Relaxed structures: Cmcm BaPd(010) on Fm-3m LiF(100)

2 cells of BaPd(010) on 5 of LiF(100), with [101] along [01-3]; the film is strained by +0.9% and −3.8% in the plane and +2.5% along its normal. The learned potential PET-MAD placed the film on the substrate, for up to three pairs of terminations. DFT then relaxed up to 6 Å on each side of the interface, with the rest of the substrate held and the rest of the film rigid, and the same atoms of each slab alone.

The interface (8 Ba, 45 F, 45 Li and 8 Pd atoms), relaxed in r2SCAN+rVV10:
106
Lattice="2.8046 5.6093 0 -5.6093 2.8046 0 0 0 43.2" pbc="T T F"
F -1.398 1.402 7.521
F -4.202 4.207 7.521
F -1.398 4.207 7.521
F 1.407 4.207 7.521
F -1.398 7.011 7.521
Li -2.803 2.803 7.604
Li 0.001 2.803 7.604
Li -2.803 5.607 7.604
Li 0.001 5.607 7.604
Li -2.803 8.412 7.604
Li -1.398 1.404 9.537
F -5.607 2.804 9.548
F -2.802 2.804 9.548
F 0.003 2.804 9.548
Li -4.203 4.209 9.537
Li -1.398 4.209 9.537
Li 1.407 4.209 9.537
F -2.802 5.609 9.548
F 0.003 5.609 9.548
Li -1.398 7.013 9.537
Li 0 0 11.537
F -1.402 1.402 11.537
Li -2.805 2.805 11.537
Li 0 2.805 11.537
F -4.207 4.207 11.537
F -1.402 4.207 11.537
F 1.402 4.207 11.537
Li -2.805 5.609 11.537
Li 0 5.609 11.537
F -1.402 7.012 11.537
F 0 0 13.52
Li -1.402 1.402 13.52
F -2.805 2.805 13.52
F 0 2.805 13.52
Li -4.207 4.207 13.52
Li -1.402 4.207 13.52
Li 1.402 4.207 13.52
F -2.805 5.609 13.52
F 0 5.609 13.52
Li -1.402 7.012 13.52
Li 0 0 15.503
F -1.402 1.402 15.503
Li -2.805 2.805 15.503
Li 0 2.805 15.503
F -4.207 4.207 15.503
F -1.402 4.207 15.503
F 1.402 4.207 15.503
Li -2.805 5.609 15.503
Li 0 5.609 15.503
F -1.402 7.012 15.503
F 0 0 17.486
Li -1.402 1.402 17.486
F -2.805 2.805 17.486
F 0 2.805 17.486
Li -4.207 4.207 17.486
Li -1.402 4.207 17.486
Li 1.402 4.207 17.486
F -2.805 5.609 17.486
F 0 5.609 17.486
Li -1.402 7.012 17.486
F -1.402 1.399 19.476
Li -5.606 2.809 19.47
Li -2.805 2.804 19.472
Li -0.005 2.799 19.471
F -4.208 4.21 19.476
F -1.399 4.207 19.476
F 1.402 4.207 19.472
Li -2.801 5.605 19.471
Li -0.006 5.614 19.471
F -1.405 7.011 19.476
Li 1.402 4.209 21.419
Li -1.42 1.435 21.486
F -5.597 2.809 21.462
F -2.805 2.804 21.46
F -0.014 2.8 21.46
Li -4.192 4.173 21.484
Li -1.436 4.19 21.484
F -2.802 5.596 21.457
F -0.003 5.623 21.461
Li -1.369 7.029 21.485
F 1.403 4.206 23.334
Li -0.003 2.874 23.368
Li -2.871 5.606 23.361
Li 0.067 5.609 23.372
Li -2.801 8.345 23.376
F -1.355 1.397 23.569
F -4.255 4.215 23.559
F -1.4 4.255 23.553
F -1.408 6.962 23.558
Li -2.808 2.81 23.95
Ba -0.022 1.425 26.367
Ba -1.426 5.632 26.371
Pd -2.83 2.825 27.222
Pd 1.381 4.231 27.262
Pd -0.731 3.523 28.912
Pd -2.121 7.74 28.919
Ba -3.529 4.934 29.731
Ba 0.681 6.328 29.731
Ba -0.724 3.527 32.376
Ba -2.126 7.734 32.376
Pd -3.528 4.935 33.205
Pd 0.679 6.337 33.205
Pd -0.023 1.421 34.797
Pd -1.425 5.628 34.797
Ba -2.827 2.824 35.771
Ba 1.38 4.227 35.771

The strained slab of Cmcm BaPd(010) alone (8 Ba and 8 Pd atoms), relaxed in r2SCAN+rVV10:
16
Lattice="2.8046 5.6093 0 -5.6093 2.8046 0 0 0 23.04" pbc="T T F"
Ba -0.025 1.422 6.795
Ba -1.427 5.629 6.795
Pd -2.831 2.825 7.748
Pd 1.376 4.227 7.748
Pd -0.728 3.527 9.374
Pd -2.13 7.734 9.374
Ba -3.531 4.929 10.197
Ba 0.676 6.331 10.197
Ba -0.727 3.524 12.837
Ba -2.129 7.731 12.837
Pd -3.531 4.932 13.665
Pd 0.676 6.335 13.665
Pd -0.026 1.419 15.258
Pd -1.428 5.626 15.258
Ba -2.83 2.822 16.232
Ba 1.377 4.224 16.232
